Relaxed structures from a DFT study of the aqueous equilibrium C6H5O2⁻ ⇌ C6H4O2²⁻ + H⁺; ligand, in any protonation state: catecholate

They can include metastable forms and fragments. Learned potentials proposed many of the starting structures.

A dissolved species (6 C, 4 H and 2 O atoms, charge -2, singlet), relaxed in B3LYP-D4 in a continuum of water:
12
pbc="F F F"
O -0.619 1.013 -2.465
C -0.32 0.513 -1.278
C -0.146 -0.874 -1.068
C 0.172 -1.427 0.188
C 0.328 -0.582 1.286
C 0.163 0.807 1.117
C -0.156 1.399 -0.126
O -0.306 2.706 -0.264
H -0.269 -1.534 -1.935
H 0.296 -2.51 0.293
H 0.575 -0.986 2.274
H 0.283 1.476 1.978

A dissolved species with 12 outer waters (6 C, 28 H and 14 O atoms, charge -2, singlet), relaxed in B3LYP-D4 in a continuum of water:
48
pbc="F F F"
O 0.732 -1.092 -0.739
C 1.273 -1.482 0.424
C 1.891 -2.74 0.554
C 2.456 -3.173 1.763
C 2.41 -2.337 2.88
C 1.796 -1.08 2.778
C 1.217 -0.625 1.578
O 0.637 0.584 1.504
H 1.924 -3.388 -0.327
H 2.928 -4.158 1.822
H 2.847 -2.654 3.832
H 1.754 -0.42 3.649
O 0.893 -2.666 -2.843
H 0.521 -2.106 -3.562
H 0.877 -2.077 -2.025
O 1.447 1.167 -1.886
H 1.192 0.303 -1.432
H 1.81 1.708 -1.15
O 0.356 2.074 3.638
H 0.513 1.456 2.851
H 1.179 2.574 3.733
O -1.685 1.317 0.466
H -0.801 0.978 0.804
H -1.484 1.708 -0.413
O -0.279 -1.041 -4.807
H -1.005 -0.651 -4.251
H 0.31 -0.296 -5.001
O -1.746 3.335 2.354
H -1.816 2.668 1.627
H -0.985 2.997 2.884
O -4.009 3.301 3.89
H -3.191 3.327 3.331
H -4.275 4.229 3.979
O -1.902 -1.254 -0.761
H -0.897 -1.254 -0.758
H -2.097 -0.437 -0.259
O -1.006 -4.486 -2.141
H -0.685 -5.349 -2.439
H -0.303 -3.844 -2.425
O -2.245 -0.037 -3.214
H -2.18 -0.563 -2.377
H -1.889 0.84 -2.946
O -1.011 2.202 -2.125
H -0.064 1.881 -2.093
H -0.974 3.128 -2.407
O 2.21 2.429 0.496
H 1.75 3.271 0.632
H 1.606 1.735 0.911

A dissolved species with 12 outer waters (6 C, 28 H and 14 O atoms, charge -2, singlet), relaxed in B3LYP-D4 in a continuum of water:
48
pbc="F F F"
O -0.613 -1.636 -1.21
C -0.068 -2.116 -0.083
C 0.135 -3.497 0.097
C 0.702 -4.023 1.268
C 1.082 -3.157 2.295
C 0.892 -1.776 2.139
C 0.324 -1.223 0.975
O 0.155 0.101 0.849
H -0.166 -4.168 -0.713
H 0.841 -5.103 1.368
H 1.526 -3.544 3.216
H 1.189 -1.091 2.939
O 0.929 1.764 2.717
H 0.653 1.063 2.038
H 0.11 2.291 2.858
O -2.934 -0.378 -1.27
H -2.073 -0.889 -1.195
H -2.834 0.315 -0.584
O -2.037 1.558 0.613
H -1.739 2.157 -0.112
H -1.258 0.932 0.72
O -1.566 3.04 2.857
H -1.819 2.55 2.03
H -1.541 3.973 2.597
O 2.738 3.109 1.187
H 2.084 2.689 1.807
H 2.504 4.05 1.177
O -1.225 -3.259 -3.174
H -1.012 -2.668 -2.38
H -2.055 -2.909 -3.531
O -0.932 3.021 -1.508
H -0.051 2.623 -1.303
H -1.282 2.448 -2.228
O 0.681 -0.106 -2.896
H 1.151 0.572 -2.371
H 0.238 -0.688 -2.2
O 1.408 1.678 -0.849
H 0.965 1.026 -0.225
H 1.971 2.23 -0.264
O -1.798 1.097 -3.375
H -0.902 0.686 -3.338
H -2.305 0.583 -2.703
O 1.882 0.662 5.029
H 2.303 1.394 5.504
H 1.532 1.071 4.198
O 0.969 -2.286 -4.634
H 1.059 -1.457 -4.118
H 0.187 -2.711 -4.213

A dissolved species with 12 outer waters (6 C, 28 H and 14 O atoms, charge -2, singlet), relaxed in B3LYP-D4 in a continuum of water:
48
pbc="F F F"
O 0.293 -1.381 -0.606
C 0.764 -1.952 0.511
C 1.208 -3.288 0.523
C 1.723 -3.892 1.68
C 1.805 -3.154 2.863
C 1.37 -1.82 2.877
C 0.85 -1.191 1.73
O 0.418 0.076 1.767
H 1.14 -3.856 -0.41
H 2.058 -4.933 1.648
H 2.204 -3.607 3.775
H 1.429 -1.233 3.799
O 1.343 -0.282 -4.065
H 1.732 0.023 -3.206
H 0.897 -1.125 -3.806
O 0.828 2.069 0.088
H 0.673 1.267 0.677
H 1.063 2.788 0.715
O -2.146 -0.341 -0.778
H -1.232 -0.743 -0.661
H -1.953 0.599 -1.01
O -2.207 0.053 1.999
H -2.442 -0.062 1.053
H -1.202 0.054 1.954
O -0.895 1.231 -4.123
H -0.034 0.732 -4.175
H -0.924 1.796 -4.909
O 1.465 3.835 2.19
H 0.873 4.599 2.267
H 1.093 3.158 2.817
O -1.38 2.22 -1.535
H -1.115 1.962 -2.445
H -0.553 2.229 -0.995
O -2.485 -1.017 -3.446
H -2.479 -0.833 -2.475
H -2.036 -0.229 -3.82
O -2.365 2.347 3.422
H -2.463 3.11 2.832
H -2.41 1.554 2.825
O 0.426 1.844 3.735
H 0.485 1.104 3.058
H -0.529 2.073 3.74
O -0.047 -2.459 -3.009
H 0.109 -2.146 -2.067
H -0.929 -2.092 -3.231
O 2.18 0.241 -1.519
H 1.483 -0.4 -1.18
H 1.915 1.073 -1.074
